Relaxed structures from a DFT study of these cases:
- Mo(CO)6 adsorbed on a full inhibitor layer of ethanethiol (bound by EtSH → C2H5S* + ½ H2; 5.9 per nm²) on bare Mo(110)
- the reaction [C2H5S]* + Mo(CO)6 → [C2H5S]Mo(CO)5* + CO at a full inhibitor layer of ethanethiol (bound by EtSH → C2H5S* + ½ H2; 5.9 per nm²) on bare Mo(110)
- Mo(CO)6 adsorbed on a full inhibitor layer of ethanethiol (bound by EtSH → C2H5S* + ½ H2; 5.9 per nm²), less one molecule per cell, on bare Mo(110)
- the reaction [C2H5S]* + Mo(CO)6 → [C2H5S]Mo(CO)5* + CO at a full inhibitor layer of ethanethiol (bound by EtSH → C2H5S* + ½ H2; 5.9 per nm²), less one molecule per cell, on bare Mo(110)
- the reaction Mo(CO)6 → Mo(CO)5* + CO* at a full inhibitor layer of ethanethiol (bound by EtSH → C2H5S* + ½ H2; 5.9 per nm²), less one molecule per cell, on bare Mo(110)

They can include metastable forms and reference structures, such as a clean host or a free molecule. Learned potentials proposed many of the starting structures, and made any amorphous part.

A slab (C24H45Mo89O6S9), relaxed in r2SCAN+rVV10 with the first 44 atoms held:
173
Lattice="12.9631 0 0 -6.1003 11.8623 0 0 0 30" pbc="T T F"
Mo 6.482 0 6
Mo 9.15 0.539 6
Mo 11.819 1.078 6
Mo 1.525 1.618 6
Mo 4.194 2.157 6
Mo 6.863 2.696 6
Mo 9.532 3.235 6
Mo -0.762 3.774 6
Mo 1.906 4.314 6
Mo 4.575 4.853 6
Mo 7.244 5.392 6
Mo -3.05 5.931 6
Mo -0.381 6.47 6
Mo 2.288 7.01 6
Mo 4.957 7.549 6
Mo 7.625 8.088 6
Mo -2.669 8.627 6
Mo 0 9.166 6
Mo 2.669 9.706 6
Mo 5.338 10.245 6
Mo -4.957 10.784 6
Mo -2.288 11.323 6
Mo 0 0 8.223
Mo 2.669 0.539 8.223
Mo 5.338 1.078 8.223
Mo 8.007 1.618 8.223
Mo 10.676 2.157 8.223
Mo 0.381 2.696 8.223
Mo 3.05 3.235 8.223
Mo 5.719 3.774 8.223
Mo 8.388 4.314 8.223
Mo -1.906 4.853 8.223
Mo 0.763 5.392 8.223
Mo 3.431 5.931 8.223
Mo 6.1 6.47 8.223
Mo 8.769 7.01 8.223
Mo -1.525 7.549 8.223
Mo 1.144 8.088 8.223
Mo 3.813 8.627 8.223
Mo 6.482 9.166 8.223
Mo -3.813 9.706 8.223
Mo -1.144 10.245 8.223
Mo 1.525 10.784 8.223
Mo 4.194 11.323 8.223
Mo 6.488 0.006 10.442
Mo 9.137 0.549 10.437
Mo 11.836 1.057 10.429
Mo 1.521 1.618 10.442
Mo 4.179 2.168 10.434
Mo -0.781 3.784 10.422
Mo 7.224 5.403 10.438
Mo -0.381 6.457 10.444
Mo 7.638 8.078 10.425
Mo 2.688 9.694 10.419
Mo -2.264 11.304 10.424
Mo 6.895 2.695 10.466
Mo 9.521 3.221 10.453
Mo 1.942 4.314 10.47
Mo 4.569 4.842 10.453
Mo 9.908 5.934 10.508
Mo 2.276 7.027 10.455
Mo 4.932 7.543 10.48
Mo -2.669 8.648 10.453
Mo -0.023 9.154 10.494
Mo 5.351 10.254 10.456
Mo -4.964 10.785 10.458
Mo 2.678 0.518 12.542
Mo 5.288 1.097 12.559
Mo 10.665 2.156 12.576
Mo 0.315 2.703 12.558
Mo 5.659 3.767 12.574
Mo -1.944 4.818 12.649
Mo 0.719 5.391 12.563
Mo 6.119 6.514 12.601
Mo 8.761 7.022 12.605
Mo 1.192 8.118 12.61
Mo 6.507 9.179 12.605
Mo -3.812 9.696 12.603
Mo 1.553 10.769 12.56
Mo 4.19 11.33 12.573
Mo 0.021 0.016 12.746
Mo 2.959 3.172 12.749
Mo 3.838 8.655 12.66
Mo -1.101 10.275 12.719
Mo 7.938 1.574 12.758
Mo 8.347 4.327 12.77
Mo 3.437 5.939 12.798
Mo -1.518 7.559 12.791
S 1.509 1.588 14.339
S 6.57 0.078 14.354
S 9.29 2.829 14.397
S 4.267 4.349 14.416
S -0.688 5.937 14.397
S 5.572 10.522 14.394
S 7.583 5.93 14.49
S 2.719 7.536 14.519
S -2.305 9.093 14.505
H 3.697 0.472 15.822
H 8.544 7.667 15.819
H 2.812 11.003 15.771
H 4.616 7.372 15.948
H 1.264 4.595 16.028
H 9.461 6.165 15.951
C 8.459 6.594 15.984
H -0.475 8.872 16.011
H 7.791 9.677 16.023
H 6.343 3.257 16.074
C 3.654 7.866 16.098
H 3.822 8.942 16.12
C -1.446 9.352 16.144
C 7.056 0.14 16.161
C 1.883 1.557 16.173
H 11.295 1.891 16.218
C 9.52 3.092 16.22
H -0.235 3.702 16.239
C -0.467 5.845 16.23
H 1.512 9.923 16.245
H -1.296 10.428 16.209
C 5.969 10.788 16.205
H -3.766 11.314 16.244
H 7.475 1.135 16.303
H 4.947 2.225 16.349
H 10.001 4.068 16.297
C 4.498 4.335 16.253
H 6.393 11.79 16.257
H 2.333 2.526 16.387
C 1.951 10.903 16.44
C 2.814 0.405 16.465
H 4.95 5.296 16.499
H 0.077 6.75 16.508
C 5.4 3.178 16.622
C 0.31 4.591 16.562
H 0.93 1.489 16.702
H 8.527 3.151 16.672
H 3.513 4.278 16.718
H -1.453 5.862 16.692
H 6.444 8.742 16.662
C 6.921 9.722 16.682
H 5.018 10.781 16.743
H 6.146 0.057 16.757
H 9.861 1.033 16.779
C 10.377 1.992 16.802
H 6.683 6.63 17.213
H 2.662 6.326 17.253
C 7.71 6.263 17.254
C 2.913 7.384 17.326
H -2.355 7.748 17.288
C -2.21 8.826 17.339
H 7.67 5.184 17.421
H -3.191 9.297 17.422
H 3.13 0.409 17.513
H 1.985 7.943 17.469
H 2.29 10.939 17.48
H 0.494 4.522 17.638
H 5.605 3.174 17.697
H 7.259 9.923 17.704
H 10.644 2.217 17.839
H 8.193 6.727 18.119
H 3.528 7.524 18.22
H -1.656 9.046 18.257
O -2.602 5.059 18.86
O 7.778 1.29 18.997
C 9.571 4.62 19.566
O 5.709 5.301 19.615
C 7.942 2.202 19.67
C 6.63 4.78 20.051
Mo 8.238 3.815 20.895
C 9.814 2.83 21.774
C 8.542 5.439 22.126
O 10.699 2.279 22.243
C 6.947 2.988 22.271
O 8.713 6.354 22.788
O 6.227 2.524 23.028

A slab (C24H45Mo89O6S9), relaxed in r2SCAN+rVV10 with the first 44 atoms held:
173
Lattice="12.9631 0 0 -6.1003 11.8623 0 0 0 30" pbc="T T F"
Mo 6.482 0 6
Mo 9.15 0.539 6
Mo 11.819 1.078 6
Mo 1.525 1.618 6
Mo 4.194 2.157 6
Mo 6.863 2.696 6
Mo 9.532 3.235 6
Mo -0.762 3.774 6
Mo 1.906 4.314 6
Mo 4.575 4.853 6
Mo 7.244 5.392 6
Mo -3.05 5.931 6
Mo -0.381 6.47 6
Mo 2.288 7.01 6
Mo 4.957 7.549 6
Mo 7.625 8.088 6
Mo -2.669 8.627 6
Mo 0 9.166 6
Mo 2.669 9.706 6
Mo 5.338 10.245 6
Mo -4.957 10.784 6
Mo -2.288 11.323 6
Mo 0 0 8.223
Mo 2.669 0.539 8.223
Mo 5.338 1.078 8.223
Mo 8.007 1.618 8.223
Mo 10.676 2.157 8.223
Mo 0.381 2.696 8.223
Mo 3.05 3.235 8.223
Mo 5.719 3.774 8.223
Mo 8.388 4.314 8.223
Mo -1.906 4.853 8.223
Mo 0.763 5.392 8.223
Mo 3.431 5.931 8.223
Mo 6.1 6.47 8.223
Mo 8.769 7.01 8.223
Mo -1.525 7.549 8.223
Mo 1.144 8.088 8.223
Mo 3.813 8.627 8.223
Mo 6.482 9.166 8.223
Mo -3.813 9.706 8.223
Mo -1.144 10.245 8.223
Mo 1.525 10.784 8.223
Mo 4.194 11.323 8.223
Mo 9.133 0.554 10.433
Mo 11.839 1.066 10.435
Mo 4.176 2.163 10.43
Mo -0.777 3.796 10.438
Mo 7.23 5.407 10.446
Mo -0.367 6.444 10.44
Mo 7.646 8.079 10.416
Mo -0.011 9.171 10.449
Mo 2.693 9.686 10.424
Mo 5.345 10.25 10.446
Mo -4.96 10.793 10.445
Mo -2.269 11.306 10.426
Mo 0.378 11.859 10.444
Mo 1.51 1.616 10.45
Mo 6.89 2.702 10.48
Mo 9.527 3.223 10.454
Mo 1.934 4.319 10.484
Mo 4.577 4.835 10.451
Mo 9.891 5.918 10.484
Mo 2.288 7.015 10.468
Mo 4.927 7.543 10.487
Mo -2.651 8.631 10.458
Mo 1.537 10.76 12.543
Mo 4.179 11.353 12.546
Mo 2.672 0.526 12.567
Mo 5.281 1.083 12.561
Mo 10.661 2.172 12.57
Mo 0.358 2.695 12.576
Mo 5.665 3.756 12.593
Mo 6.131 6.5 12.579
Mo -1.533 7.572 12.592
Mo 1.162 8.094 12.584
Mo 6.535 9.177 12.562
Mo -3.817 9.719 12.592
Mo 7.946 1.559 12.745
Mo 3.003 3.207 12.689
Mo -1.876 4.868 12.677
Mo 0.675 5.396 12.679
Mo 8.804 7.046 12.65
Mo 3.89 8.685 12.744
Mo 8.357 4.322 12.775
Mo 3.41 5.926 12.787
Mo -1.109 10.252 12.751
Mo 6.845 11.857 12.763
S 5.396 10.313 14.344
S 0.376 11.822 14.343
S 1.346 1.4 14.375
S 9.252 2.777 14.403
S 7.611 5.938 14.424
S 2.628 7.507 14.441
S -2.355 8.884 14.435
S 4.236 4.327 14.461
S -0.667 5.498 14.758
H -1.025 3.238 15.54
H 4.115 1.706 15.68
H 2.434 10.539 15.83
H 0.588 3.814 15.941
H -4.56 10.802 15.907
C -0.469 4.084 15.95
H -0.66 8.501 16.019
H 7.341 8.946 15.969
H 9.604 0.49 16.112
H 5.873 8.002 16.126
C -1.627 8.988 16.147
C 1.264 1.056 16.211
C 9.175 2.598 16.243
H 2.712 3.748 16.219
C 3.801 3.775 16.179
H 9.087 5.491 16.226
C 8.114 5.983 16.196
C 3.046 7.373 16.247
C 5.568 10.129 16.197
C 0.675 11.717 16.188
H 3.98 6.81 16.271
H 1.037 9.594 16.299
H -1.483 10.051 16.339
H -3.085 11.671 16.277
C 4.43 2.426 16.44
H 5.518 2.493 16.391
H 8.252 7.033 16.438
H 7.241 0.799 16.462
H 0.201 1.054 16.46
H 11.005 1.488 16.46
H 8.118 2.557 16.503
C 6.383 8.895 16.492
C 1.56 10.53 16.488
H 6.045 11.045 16.546
C -4.149 11.609 16.516
H 1.74 5.704 16.637
H 3.236 8.388 16.596
H 4.557 10.087 16.604
C 9.941 1.365 16.668
H 1.731 1.9 16.718
H 9.599 3.507 16.668
H -0.301 11.666 16.672
H 6.881 4.304 16.776
H 4.159 4.543 16.87
H 6.135 5.882 17.027
C 1.938 6.702 17.025
H -2.527 7.251 17.032
H 1.007 7.267 16.953
C 7.076 5.333 17.081
C -2.449 8.321 17.222
C -0.929 4.473 17.342
H -1.95 4.861 17.332
H -3.453 8.745 17.283
H 4.15 2.047 17.428
H 1.894 10.546 17.53
H 6.561 8.787 17.565
H -4.257 11.35 17.574
H 9.81 1.181 17.738
H -0.295 5.253 17.767
H -0.897 3.612 18.017
H 7.408 5.329 18.123
H 2.21 6.62 18.082
H -1.969 8.457 18.196
O 1.947 3.448 18.847
O 4.813 7.054 19.048
O 6.549 2.637 19.053
C 2.843 3.771 19.484
C 5.766 3.27 19.598
C 4.678 6.063 19.608
Mo 4.398 4.345 20.695
C 4.087 2.666 21.84
C 5.927 4.919 21.943
C 3.057 5.374 21.861
O 3.914 1.731 22.473
O 2.31 5.949 22.508
O 6.779 5.24 22.633

A slab (C18H45Mo88S9), relaxed in r2SCAN+rVV10 with the first 44 atoms held:
160
Lattice="12.9631 0 0 -6.1003 11.8623 0 0 0 25" pbc="T T F"
Mo 6.482 0 6
Mo 9.15 0.539 6
Mo 11.819 1.078 6
Mo 1.525 1.618 6
Mo 4.194 2.157 6
Mo 6.863 2.696 6
Mo 9.532 3.235 6
Mo -0.762 3.774 6
Mo 1.906 4.314 6
Mo 4.575 4.853 6
Mo 7.244 5.392 6
Mo -3.05 5.931 6
Mo -0.381 6.47 6
Mo 2.288 7.01 6
Mo 4.957 7.549 6
Mo 7.625 8.088 6
Mo -2.669 8.627 6
Mo 0 9.166 6
Mo 2.669 9.706 6
Mo 5.338 10.245 6
Mo -4.957 10.784 6
Mo -2.288 11.323 6
Mo 0 0 8.223
Mo 2.669 0.539 8.223
Mo 5.338 1.078 8.223
Mo 8.007 1.618 8.223
Mo 10.676 2.157 8.223
Mo 0.381 2.696 8.223
Mo 3.05 3.235 8.223
Mo 5.719 3.774 8.223
Mo 8.388 4.314 8.223
Mo -1.906 4.853 8.223
Mo 0.763 5.392 8.223
Mo 3.431 5.931 8.223
Mo 6.1 6.47 8.223
Mo 8.769 7.01 8.223
Mo -1.525 7.549 8.223
Mo 1.144 8.088 8.223
Mo 3.813 8.627 8.223
Mo 6.482 9.166 8.223
Mo -3.813 9.706 8.223
Mo -1.144 10.245 8.223
Mo 1.525 10.784 8.223
Mo 4.194 11.323 8.223
Mo 9.133 0.554 10.433
Mo 11.839 1.064 10.433
Mo 1.511 1.615 10.448
Mo 4.177 2.164 10.432
Mo -0.777 3.795 10.437
Mo 7.231 5.407 10.449
Mo -0.366 6.444 10.439
Mo 7.646 8.079 10.416
Mo -0.009 9.17 10.45
Mo 2.694 9.686 10.424
Mo 5.347 10.252 10.446
Mo -4.96 10.791 10.445
Mo -2.268 11.305 10.425
Mo 0.379 11.859 10.444
Mo 6.891 2.703 10.482
Mo 9.528 3.224 10.453
Mo 1.933 4.318 10.483
Mo 4.576 4.834 10.455
Mo 9.89 5.918 10.484
Mo 2.289 7.014 10.469
Mo 4.927 7.543 10.487
Mo -2.652 8.63 10.458
Mo 1.54 10.762 12.542
Mo 4.181 11.353 12.549
Mo 2.673 0.521 12.562
Mo 5.283 1.085 12.559
Mo 10.661 2.172 12.567
Mo 0.354 2.694 12.571
Mo 5.662 3.759 12.597
Mo 6.13 6.501 12.579
Mo -1.535 7.572 12.588
Mo 1.162 8.093 12.583
Mo 6.535 9.176 12.562
Mo -3.815 9.717 12.593
Mo 7.947 1.561 12.743
Mo 2.996 3.201 12.696
Mo -1.877 4.868 12.678
Mo 0.672 5.397 12.676
Mo 8.802 7.044 12.656
Mo 3.891 8.687 12.737
Mo 12.951 0.001 12.764
Mo 8.355 4.33 12.777
Mo 3.405 5.92 12.79
Mo -1.106 10.253 12.752
S 5.414 10.325 14.344
S 0.374 11.818 14.34
S 1.371 1.419 14.373
S 9.258 2.781 14.397
S 7.606 5.941 14.433
S 2.639 7.513 14.44
S -2.342 8.885 14.433
S 4.226 4.318 14.467
S -0.665 5.496 14.762
H -1.012 3.23 15.535
H 4.132 1.692 15.728
H 2.441 10.523 15.798
H 0.613 3.797 15.89
C -0.442 4.071 15.936
H -4.542 10.797 15.854
H -0.647 8.468 16.013
H 7.361 8.942 15.997
H 9.603 0.47 16.069
H 5.889 8 16.073
C -1.612 8.958 16.148
C 1.285 1.042 16.207
C 9.212 2.583 16.236
H 2.713 3.722 16.231
C 3.802 3.768 16.192
H 9.055 5.437 16.243
C 8.087 5.938 16.215
H 4.023 6.807 16.239
C 3.092 7.377 16.237
C 5.583 10.125 16.197
H -3.067 11.653 16.249
C 0.688 11.7 16.183
H 1.049 9.576 16.269
H 11.028 1.44 16.381
H 5.54 2.509 16.381
H -1.464 10.015 16.364
H 7.258 0.78 16.458
H 0.222 1.037 16.453
C 4.454 2.432 16.465
H 8.159 2.554 16.517
H 8.232 6.98 16.489
C 6.385 8.88 16.484
C 1.573 10.51 16.464
C -4.131 11.587 16.485
C 9.969 1.333 16.625
H 1.763 5.73 16.623
H 3.294 8.392 16.582
H 4.57 10.089 16.6
H 6.068 11.032 16.558
H 1.755 1.876 16.731
H 9.659 3.479 16.664
H 6.796 4.276 16.699
H -0.285 11.646 16.674
H 4.148 4.546 16.875
C 1.997 6.71 17.036
H -2.528 7.206 16.978
H 1.078 7.298 17.015
C 7.036 5.271 17.075
H 6.115 5.856 17.077
C -2.443 8.269 17.201
C -0.859 4.447 17.345
H -3.446 8.698 17.264
H -1.886 4.819 17.373
H 4.205 2.072 17.468
H 1.917 10.513 17.504
H -4.242 11.301 17.536
H 6.532 8.741 17.56
H 9.872 1.136 17.696
H -0.226 5.238 17.75
H -0.795 3.583 18.014
H 7.383 5.179 18.109
H 2.305 6.587 18.079
H -1.971 8.373 18.183

A slab (C24H45Mo89O6S9), relaxed in r2SCAN+rVV10 with the first 44 atoms held:
173
Lattice="12.9631 0 0 -6.1003 11.8623 0 0 0 30" pbc="T T F"
Mo 6.482 0 6
Mo 9.15 0.539 6
Mo 11.819 1.078 6
Mo 1.525 1.618 6
Mo 4.194 2.157 6
Mo 6.863 2.696 6
Mo 9.532 3.235 6
Mo -0.762 3.774 6
Mo 1.906 4.314 6
Mo 4.575 4.853 6
Mo 7.244 5.392 6
Mo -3.05 5.931 6
Mo -0.381 6.47 6
Mo 2.288 7.01 6
Mo 4.957 7.549 6
Mo 7.625 8.088 6
Mo -2.669 8.627 6
Mo 0 9.166 6
Mo 2.669 9.706 6
Mo 5.338 10.245 6
Mo -4.957 10.784 6
Mo -2.288 11.323 6
Mo 0 0 8.223
Mo 2.669 0.539 8.223
Mo 5.338 1.078 8.223
Mo 8.007 1.618 8.223
Mo 10.676 2.157 8.223
Mo 0.381 2.696 8.223
Mo 3.05 3.235 8.223
Mo 5.719 3.774 8.223
Mo 8.388 4.314 8.223
Mo -1.906 4.853 8.223
Mo 0.763 5.392 8.223
Mo 3.431 5.931 8.223
Mo 6.1 6.47 8.223
Mo 8.769 7.01 8.223
Mo -1.525 7.549 8.223
Mo 1.144 8.088 8.223
Mo 3.813 8.627 8.223
Mo 6.482 9.166 8.223
Mo -3.813 9.706 8.223
Mo -1.144 10.245 8.223
Mo 1.525 10.784 8.223
Mo 4.194 11.323 8.223
Mo 11.85 1.097 10.414
Mo 4.178 2.138 10.436
Mo 6.878 2.667 10.432
Mo 9.538 3.226 10.427
Mo 4.621 4.827 10.387
Mo 7.247 5.432 10.429
Mo -3.033 5.947 10.444
Mo 2.319 6.991 10.431
Mo 7.596 8.097 10.426
Mo -0.023 9.161 10.406
Mo 5.292 10.257 10.427
Mo -4.94 10.774 10.443
Mo -2.319 11.321 10.398
Mo 6.468 0.012 10.489
Mo 9.128 0.54 10.468
Mo 1.52 1.62 10.456
Mo -0.762 3.804 10.493
Mo 1.904 4.31 10.515
Mo -0.373 6.476 10.534
Mo 4.935 7.528 10.479
Mo -2.685 8.602 10.493
Mo 2.642 9.701 10.495
Mo 10.646 2.105 12.542
Mo 8.415 4.269 12.509
Mo 6.376 9.221 12.537
Mo 5.372 1.016 12.64
Mo 3.194 3.277 12.577
Mo 5.761 3.761 12.554
Mo 1.005 8.178 12.632
Mo -1.225 10.22 12.614
Mo 4.188 11.352 12.597
Mo 12.849 0.018 12.668
Mo 2.612 0.51 12.701
Mo -1.885 4.78 12.664
Mo 0.873 5.44 12.701
Mo 3.596 5.846 12.683
Mo 6.147 6.438 12.69
Mo 8.778 6.99 12.714
Mo 3.751 8.598 12.683
Mo -3.888 9.714 12.693
Mo 1.559 10.794 12.676
Mo 7.981 1.663 12.788
Mo 0.492 2.632 12.832
Mo -1.613 7.524 12.787
C 7.731 8.607 13.992
C -2.149 11.444 14.106
C 12.109 0.975 14.262
S 2.298 6.964 14.3
O 7.345 7.33 14.281
S 2.241 2.143 14.42
S 9.306 3.057 14.353
S -0.304 4.325 14.44
S -0.394 8.933 14.421
S 3.196 10.24 14.492
S 6.762 0.693 14.623
S 5.177 4.995 14.56
S -2.811 6.443 14.655
Mo -5.361 10.482 15.182
O 11.729 1.511 15.268
O -2.061 11.584 15.303
H 5.225 2.171 15.691
H 9.408 0.299 15.829
H 7.125 5.672 15.787
H 3.978 7.72 15.753
H 8.774 7.912 15.934
H 4.8 11.224 15.939
C 6.198 1.791 16.002
H 6.899 2.622 16.004
C 2.966 7.398 15.99
C 3.717 11.169 16.011
C 9.343 3.54 16.146
C -0.14 5.026 16.147
C 6.08 5.595 16.087
H -0.806 5.887 16.083
C -3.218 7.472 16.132
H -2.491 8.276 16.139
H 0.837 10.024 16.055
C 1.914 2.514 16.19
H 1.965 3.601 16.217
H 10.186 4.228 16.173
H 0.88 5.394 16.169
H 5.724 6.61 16.224
C -0.106 9.487 16.161
H 0.883 2.196 16.313
H 8.437 4.136 16.257
H 2.397 8.276 16.283
C 6.523 9.327 16.259
H -0.896 10.217 16.326
C -4.005 10.22 16.54
H 3.243 5.352 16.625
C -5.887 11.688 16.655
H 0.469 7.534 16.93
H -0.856 3.149 17.006
C 2.959 6.317 17.044
O 5.891 8.646 16.969
H 2.883 0.81 17.104
H 10.36 1.876 17.088
H 8.598 1.798 17.196
C 2.821 1.888 17.217
H 3.825 2.303 17.172
C 9.455 2.467 17.201
C -0.063 8.429 17.241
H 5.317 0.33 17.316
C 6.131 1.052 17.322
C -0.469 4.115 17.325
C 3.283 10.601 17.343
H 6.643 3.984 17.448
H 4.916 4.294 17.411
C 5.896 4.769 17.35
C -3.253 6.719 17.443
H 2.2 10.513 17.435
H 7.059 0.52 17.535
H 8.917 5.971 17.46
H 3.739 9.632 17.539
O -3.291 10.122 17.459
H 2 6.22 17.552
H -1.059 8.144 17.569
O -0.093 0.339 17.655
H -2.311 6.223 17.678
H 3.704 6.581 17.8
H 0.416 3.924 17.932
H -1.218 4.572 17.972
H 5.956 1.754 18.143
H 0.459 8.842 18.11
H 3.628 11.282 18.128
H 2.406 2.102 18.207
H 9.484 2.956 18.18
H 5.996 5.428 18.218
H -3.458 7.438 18.241

A slab (C22H40Mo89O6S8), relaxed in r2SCAN+rVV10 with the first 44 atoms held:
165
Lattice="12.9631 0 0 -6.1003 11.8623 0 0 0 30" pbc="T T F"
Mo 6.482 0 6
Mo 9.15 0.539 6
Mo 11.819 1.078 6
Mo 1.525 1.618 6
Mo 4.194 2.157 6
Mo 6.863 2.696 6
Mo 9.532 3.235 6
Mo -0.762 3.774 6
Mo 1.906 4.314 6
Mo 4.575 4.853 6
Mo 7.244 5.392 6
Mo -3.05 5.931 6
Mo -0.381 6.47 6
Mo 2.288 7.01 6
Mo 4.957 7.549 6
Mo 7.625 8.088 6
Mo -2.669 8.627 6
Mo 0 9.166 6
Mo 2.669 9.706 6
Mo 5.338 10.245 6
Mo -4.957 10.784 6
Mo -2.288 11.323 6
Mo 0 0 8.223
Mo 2.669 0.539 8.223
Mo 5.338 1.078 8.223
Mo 8.007 1.618 8.223
Mo 10.676 2.157 8.223
Mo 0.381 2.696 8.223
Mo 3.05 3.235 8.223
Mo 5.719 3.774 8.223
Mo 8.388 4.314 8.223
Mo -1.906 4.853 8.223
Mo 0.763 5.392 8.223
Mo 3.431 5.931 8.223
Mo 6.1 6.47 8.223
Mo 8.769 7.01 8.223
Mo -1.525 7.549 8.223
Mo 1.144 8.088 8.223
Mo 3.813 8.627 8.223
Mo 6.482 9.166 8.223
Mo -3.813 9.706 8.223
Mo -1.144 10.245 8.223
Mo 1.525 10.784 8.223
Mo 4.194 11.323 8.223
Mo 9.139 0.542 10.436
Mo 11.822 1.059 10.447
Mo 4.167 2.175 10.432
Mo -0.781 3.79 10.429
Mo 4.577 4.835 10.442
Mo 7.228 5.393 10.447
Mo -0.361 6.452 10.435
Mo 2.292 7.033 10.45
Mo 7.649 8.069 10.425
Mo -0.018 9.18 10.448
Mo 2.694 9.688 10.434
Mo -4.975 10.793 10.437
Mo -2.27 11.297 10.422
Mo 0.375 11.857 10.441
Mo 1.515 1.617 10.451
Mo 6.897 2.686 10.453
Mo 9.524 3.23 10.466
Mo 1.918 4.333 10.5
Mo 9.897 5.914 10.504
Mo 4.933 7.549 10.483
Mo -2.654 8.626 10.456
Mo 5.345 10.25 10.465
Mo 2.676 0.495 12.545
Mo 5.3 1.081 12.551
Mo 7.948 1.588 12.65
Mo 10.624 2.135 12.576
Mo 0.345 2.727 12.566
Mo 5.682 3.749 12.574
Mo -1.842 4.895 12.64
Mo 0.713 5.372 12.613
Mo 6.12 6.503 12.602
Mo 8.764 7.023 12.642
Mo -1.528 7.529 12.644
Mo 1.151 8.083 12.574
Mo 6.512 9.176 12.58
Mo -3.818 9.7 12.589
Mo 1.544 10.77 12.563
Mo 4.17 11.352 12.6
Mo 3.866 8.664 12.723
Mo 0.016 0.023 12.775
Mo 2.962 3.143 12.773
Mo 8.34 4.305 12.797
Mo 3.485 5.9 12.754
Mo -1.108 10.246 12.756
S 1.465 1.533 14.335
S 0.317 11.793 14.342
S 10.039 3.579 14.392
S 4.295 4.321 14.409
S 2.527 7.389 14.396
S -2.428 8.903 14.407
S 5.582 10.441 14.379
S 7.491 5.939 14.525
H 1.868 4.825 15.745
H 9.33 6.717 15.847
H 3.587 0.406 15.903
H -0.461 3.755 15.904
H 0.487 5.897 15.865
H 7.975 7.851 15.86
H 6.454 3.121 15.954
C 8.253 6.801 15.985
H -0.365 7.783 16.007
H 2.242 10.407 16.037
H 0.722 9.544 16.137
C 1.729 1.447 16.18
C 10.374 3.849 16.189
C 4.675 4.303 16.219
C 2.383 6.88 16.176
H 5.445 8.167 16.157
H 7.052 10.128 16.219
C 5.967 10.251 16.192
H -3.886 11.217 16.188
C 0.511 11.674 16.193
O 9.661 0.732 16.3
H 5.011 2.177 16.327
H 11.768 2.219 16.328
C 1.467 5.681 16.294
C -2.114 8.993 16.256
H 10.31 4.923 16.36
H 5.198 5.244 16.395
H -1.669 9.972 16.423
C 2.666 0.303 16.483
H 7.135 0.719 16.49
H 2.131 2.421 16.467
C -1.227 3.29 16.529
H 3.399 6.678 16.518
C 1.263 10.408 16.521
H 0.748 1.317 16.636
C 5.538 3.106 16.551
H -0.49 11.701 16.626
H 9.563 3.358 16.729
H -1.723 6.905 16.686
H 1.999 7.75 16.712
C -1.208 7.867 16.694
H -3.093 8.968 16.738
H 4.155 9.219 16.747
H 5.703 11.189 16.682
H 3.731 4.305 16.764
C 5.235 9.056 16.76
H 1.329 5.4 17.343
C 7.791 6.225 17.307
C 9.651 0.769 17.442
H 7.966 5.149 17.355
H 2.909 0.265 17.549
H 6.727 6.406 17.467
H 5.797 3.11 17.614
H -0.982 3.467 17.581
H 1.39 10.292 17.602
H -0.825 8.043 17.704
H 5.54 8.863 17.792
H 8.337 6.689 18.134
O -0.101 0.767 19.323
C 11.721 0.788 19.407
Mo 9.669 0.833 19.493
O 6.471 0.876 19.488
C 7.615 0.867 19.499
C 9.703 2.887 19.485
O 9.718 4.031 19.512
C 3.5 10.644 19.589
O 3.438 9.504 19.672
C 9.713 0.887 21.549
O 9.739 0.917 22.691
